Relaxed point defects in PtAl (P213)

Each is one defect in a periodic cell, named by the atoms that it adds and removes. Nearby atoms may have rearranged, and its site needn't be the most stable one. Unless it was free, the lattice is the bulk crystal's, which may come from another functional.

One interstitial H atom (Al4HPt4), relaxed in r2SCAN with the lattice free:
9
Lattice="4.9364 0.0184 0.0184 4.9548 4.9548 0 4.9548 0 4.9548" pbc="T T T"
Pt 5.345 0.499 0.43
Al 7.904 4.532 0.47
H 5.856 4.033 1.548
Al 6.934 1.985 2.048
Pt 9.389 2.914 2.059
Al 4.422 0.511 2.982
Pt 11.929 4.543 2.969
Pt 7.81 2.078 4.549
Al 10.311 2.955 4.455
